Relaxed surfaces of Ni3N (P6322)

Miller indices refer to the conventional cell with roughly a = 4.6 Å, c = 4.2 Å. A slab's termination, or an adsorbate's site, needn't be the most stable one. Unless it was free, the lattice is the bulk crystal's, which may come from another functional.

A (11-21) slab (20 N and 60 Ni atoms), relaxed in RPBE:
80
Lattice="8.0671 0 0 0 9.8486 0 0 0 24.2395" pbc="T T F"
N 5.393 8.941 7.188
Ni 5.393 0.726 7.863
N 6.705 2.089 7.941
N 2.608 6.946 7.912
Ni 2.831 0.816 8.041
Ni 8.009 0.782 7.956
Ni 1.327 5.643 7.989
Ni 3.902 5.626 7.963
Ni 6.907 5.67 8.055
Ni 3.983 8.293 8.06
Ni 5.401 3.368 8.189
Ni 1.365 8.287 8.205
Ni 6.714 8.271 8.165
Ni 2.624 3.404 8.263
Ni 8.026 3.381 8.274
N 1.38 0.157 8.924
N 5.396 5.081 8.913
Ni 1.326 1.848 9.893
Ni 6.731 1.848 9.912
Ni 4.064 1.861 9.911
Ni 0.014 6.789 9.93
Ni 2.706 6.775 9.899
Ni 5.35 6.778 9.853
N 2.687 3.17 10.065
N 6.717 8.092 10.061
Ni 1.303 4.485 10.215
Ni 4.05 4.481 10.24
Ni 0.016 9.407 10.22
Ni 2.696 9.385 10.24
Ni 5.373 9.41 10.238
Ni 6.698 4.471 10.27
N 5.398 1.254 11.103
N 1.366 6.179 11.105
Ni 2.703 2.95 11.948
Ni 8.066 2.931 11.949
Ni 4.048 7.867 11.94
Ni 6.733 7.864 11.948
Ni 5.362 2.939 11.981
Ni 1.322 7.862 11.968
N 6.715 4.262 12.135
N 2.682 9.182 12.105
Ni 6.736 0.645 12.291
Ni 1.328 0.656 12.259
Ni 4.032 0.664 12.29
Ni 0.014 5.576 12.299
Ni 2.699 5.58 12.291
Ni 5.356 5.581 12.271
N 1.364 2.341 13.136
N 5.4 7.264 13.135
Ni 1.34 4.033 14.001
Ni 4.049 4.036 14.019
Ni 6.729 4.059 13.999
Ni 0.016 8.962 13.999
Ni 2.665 8.972 13.97
Ni 5.337 8.958 14.025
N 6.72 0.425 14.174
N 2.684 5.351 14.178
Ni 0.03 1.734 14.329
Ni 2.697 1.747 14.327
Ni 5.359 1.747 14.347
Ni 4.048 6.654 14.31
Ni 6.74 6.668 14.34
Ni 1.317 6.665 14.386
N 5.414 3.438 15.316
N 1.363 8.362 15.326
Ni 3.993 0.214 15.965
Ni 6.658 0.191 15.977
Ni 5.398 5.156 16.034
Ni 1.368 0.227 16.05
Ni 2.681 5.173 16.075
Ni 6.864 2.779 16.198
Ni 8.016 5.151 16.18
Ni 2.873 7.774 16.185
N 2.671 1.506 16.299
Ni 3.975 2.813 16.283
N 6.642 6.497 16.328
Ni 5.361 7.801 16.25
Ni 7.936 7.818 16.276
Ni 1.359 2.869 16.376
N 1.36 4.503 17.051

A (11-21) slab with H added as an adsorbate (1 H, 20 N and 60 Ni atoms), relaxed in RPBE with the first 41 atoms held:
81
Lattice="8.0671 0 0 0 9.8486 0 0 0 24.2395" pbc="T T F"
N 5.393 8.941 5.938
Ni 5.393 0.726 6.613
Ni 8.009 0.782 6.706
N 6.705 2.089 6.691
Ni 1.327 5.643 6.739
Ni 3.902 5.626 6.713
N 2.608 6.946 6.662
Ni 2.831 0.816 6.791
Ni 6.907 5.67 6.805
Ni 3.983 8.293 6.81
Ni 5.401 3.368 6.939
Ni 6.714 8.271 6.915
Ni 2.624 3.404 7.013
Ni 8.026 3.381 7.024
Ni 1.365 8.287 6.955
N 1.38 0.157 7.674
N 5.396 5.081 7.663
Ni 1.326 1.848 8.643
Ni 2.706 6.775 8.649
Ni 5.35 6.778 8.603
Ni 6.731 1.848 8.662
Ni 4.064 1.861 8.661
Ni 0.014 6.789 8.68
N 2.687 3.17 8.815
N 6.717 8.092 8.811
Ni 1.303 4.485 8.965
Ni 4.05 4.481 8.99
Ni 6.698 4.471 9.02
Ni 0.016 9.407 8.97
Ni 2.696 9.385 8.99
Ni 5.373 9.41 8.988
N 5.398 1.254 9.853
N 1.366 6.179 9.855
Ni 2.703 2.95 10.698
Ni 5.362 2.939 10.731
Ni 8.066 2.931 10.699
Ni 1.322 7.862 10.718
Ni 4.048 7.867 10.69
Ni 6.733 7.864 10.698
N 6.715 4.262 10.885
N 2.682 9.182 10.855
Ni 6.739 0.646 11.038
Ni 1.331 0.657 11.01
Ni 4.035 0.663 11.044
Ni 0.015 5.576 11.049
Ni 2.7 5.58 11.045
Ni 5.355 5.582 11.014
N 1.365 2.344 11.888
N 5.396 7.26 11.885
Ni 6.723 4.06 12.747
Ni 0.016 8.962 12.746
Ni 2.671 8.97 12.718
Ni 1.323 4.035 12.751
Ni 4.051 4.033 12.76
Ni 5.341 8.958 12.772
N 6.722 0.426 12.92
N 2.681 5.342 12.925
Ni 0.031 1.737 13.075
Ni 2.702 1.755 13.076
Ni 5.366 1.75 13.106
Ni 4.053 6.637 13.067
Ni 1.324 6.675 13.121
Ni 6.734 6.664 13.091
N 5.419 3.435 14.067
N 1.371 8.361 14.066
Ni 3.999 0.209 14.712
Ni 6.669 0.199 14.725
Ni 1.364 0.231 14.786
Ni 5.396 5.149 14.796
Ni 2.664 5.152 14.802
Ni 8.016 5.198 14.95
Ni 2.873 7.768 14.933
N 2.683 1.498 15.038
Ni 3.982 2.817 15.041
Ni 6.891 2.808 14.95
Ni 5.367 7.795 14.991
Ni 7.944 7.824 15.021
N 6.653 6.489 15.061
Ni 1.392 2.839 15.15
N 1.358 4.496 15.963
H 1.365 4.594 16.984

A (11-21) slab with H added as an adsorbate (1 H, 20 N and 60 Ni atoms), relaxed in RPBE with the first 41 atoms held:
81
Lattice="8.0671 0 0 0 9.8486 0 0 0 24.2395" pbc="T T F"
N 5.393 8.941 5.938
Ni 5.393 0.726 6.613
Ni 8.009 0.782 6.706
N 6.705 2.089 6.691
Ni 1.327 5.643 6.739
Ni 3.902 5.626 6.713
N 2.608 6.946 6.662
Ni 2.831 0.816 6.791
Ni 6.907 5.67 6.805
Ni 3.983 8.293 6.81
Ni 5.401 3.368 6.939
Ni 6.714 8.271 6.915
Ni 2.624 3.404 7.013
Ni 8.026 3.381 7.024
Ni 1.365 8.287 6.955
N 1.38 0.157 7.674
N 5.396 5.081 7.663
Ni 1.326 1.848 8.643
Ni 2.706 6.775 8.649
Ni 5.35 6.778 8.603
Ni 6.731 1.848 8.662
Ni 4.064 1.861 8.661
Ni 0.014 6.789 8.68
N 2.687 3.17 8.815
N 6.717 8.092 8.811
Ni 1.303 4.485 8.965
Ni 4.05 4.481 8.99
Ni 6.698 4.471 9.02
Ni 0.016 9.407 8.97
Ni 2.696 9.385 8.99
Ni 5.373 9.41 8.988
N 5.398 1.254 9.853
N 1.366 6.179 9.855
Ni 2.703 2.95 10.698
Ni 5.362 2.939 10.731
Ni 8.066 2.931 10.699
Ni 1.322 7.862 10.718
Ni 4.048 7.867 10.69
Ni 6.733 7.864 10.698
N 6.715 4.262 10.885
N 2.682 9.182 10.855
Ni 6.738 0.648 11.04
Ni 1.327 0.657 11.009
Ni 4.033 0.664 11.039
Ni 2.7 5.579 11.041
Ni 5.358 5.583 11.021
Ni 0.014 5.577 11.054
N 1.367 2.34 11.886
N 5.397 7.269 11.889
Ni 1.344 4.035 12.748
Ni 6.731 4.057 12.748
Ni 0.009 8.96 12.744
Ni 2.667 8.977 12.715
Ni 4.052 4.039 12.768
Ni 5.336 8.96 12.772
N 6.71 0.426 12.922
N 2.689 5.354 12.929
Ni 0.027 1.735 13.073
Ni 2.697 1.742 13.087
Ni 5.347 1.739 13.103
Ni 1.325 6.668 13.148
Ni 4.046 6.658 13.06
Ni 6.732 6.671 13.096
N 5.412 3.431 14.06
N 1.34 8.369 14.062
Ni 6.685 0.191 14.721
Ni 1.352 0.241 14.78
Ni 3.991 0.21 14.789
Ni 5.4 5.145 14.779
Ni 2.685 5.179 14.822
Ni 6.862 2.773 14.944
Ni 8.02 5.141 14.936
N 2.658 1.519 15.048
Ni 3.97 2.816 15.029
Ni 2.852 7.82 14.954
Ni 7.931 7.812 15.022
Ni 1.351 2.877 15.129
N 6.649 6.484 15.069
Ni 5.353 7.782 15.059
N 1.371 4.509 15.806
H 4.119 8.627 15.795

A (11-21) slab with H added as an adsorbate (1 H, 20 N and 60 Ni atoms), relaxed in RPBE with the first 41 atoms held:
81
Lattice="8.0671 0 0 0 9.8486 0 0 0 24.2395" pbc="T T F"
N 5.393 8.941 5.938
Ni 5.393 0.726 6.613
Ni 8.009 0.782 6.706
N 6.705 2.089 6.691
Ni 1.327 5.643 6.739
Ni 3.902 5.626 6.713
N 2.608 6.946 6.662
Ni 2.831 0.816 6.791
Ni 6.907 5.67 6.805
Ni 3.983 8.293 6.81
Ni 5.401 3.368 6.939
Ni 6.714 8.271 6.915
Ni 2.624 3.404 7.013
Ni 8.026 3.381 7.024
Ni 1.365 8.287 6.955
N 1.38 0.157 7.674
N 5.396 5.081 7.663
Ni 1.326 1.848 8.643
Ni 2.706 6.775 8.649
Ni 5.35 6.778 8.603
Ni 6.731 1.848 8.662
Ni 4.064 1.861 8.661
Ni 0.014 6.789 8.68
N 2.687 3.17 8.815
N 6.717 8.092 8.811
Ni 1.303 4.485 8.965
Ni 4.05 4.481 8.99
Ni 6.698 4.471 9.02
Ni 0.016 9.407 8.97
Ni 2.696 9.385 8.99
Ni 5.373 9.41 8.988
N 5.398 1.254 9.853
N 1.366 6.179 9.855
Ni 2.703 2.95 10.698
Ni 5.362 2.939 10.731
Ni 8.066 2.931 10.699
Ni 1.322 7.862 10.718
Ni 4.048 7.867 10.69
Ni 6.733 7.864 10.698
N 6.715 4.262 10.885
N 2.682 9.182 10.855
Ni 6.742 0.65 11.04
Ni 1.327 0.656 11.01
Ni 4.03 0.666 11.036
Ni 0.014 5.576 11.048
Ni 2.703 5.581 11.039
Ni 5.358 5.584 11.022
N 1.364 2.338 11.888
N 5.399 7.27 11.887
Ni 1.347 4.033 12.746
Ni 6.734 4.059 12.746
Ni 2.671 8.974 12.723
Ni 5.335 8.966 12.748
Ni 4.05 4.042 12.766
Ni 0.008 8.964 12.758
N 6.71 0.428 12.919
N 2.688 5.356 12.926
Ni 0.027 1.727 13.085
Ni 2.695 1.739 13.085
Ni 5.36 1.756 13.089
Ni 1.319 6.664 13.125
Ni 4.05 6.667 13.067
Ni 6.739 6.674 13.091
N 5.407 3.442 14.058
N 1.37 8.36 14.066
Ni 6.668 0.197 14.743
Ni 1.367 0.226 14.789
Ni 4.006 0.218 14.802
Ni 2.685 5.182 14.821
Ni 5.399 5.167 14.767
Ni 6.859 2.795 14.944
Ni 8.026 5.139 14.929
Ni 2.859 7.773 14.944
N 2.667 1.511 15.035
Ni 3.969 2.826 15.028
Ni 7.967 7.792 15.026
Ni 1.355 2.873 15.126
N 6.659 6.482 15.059
Ni 5.39 7.818 15.052
H 5.288 9.373 15.667
N 1.374 4.504 15.804
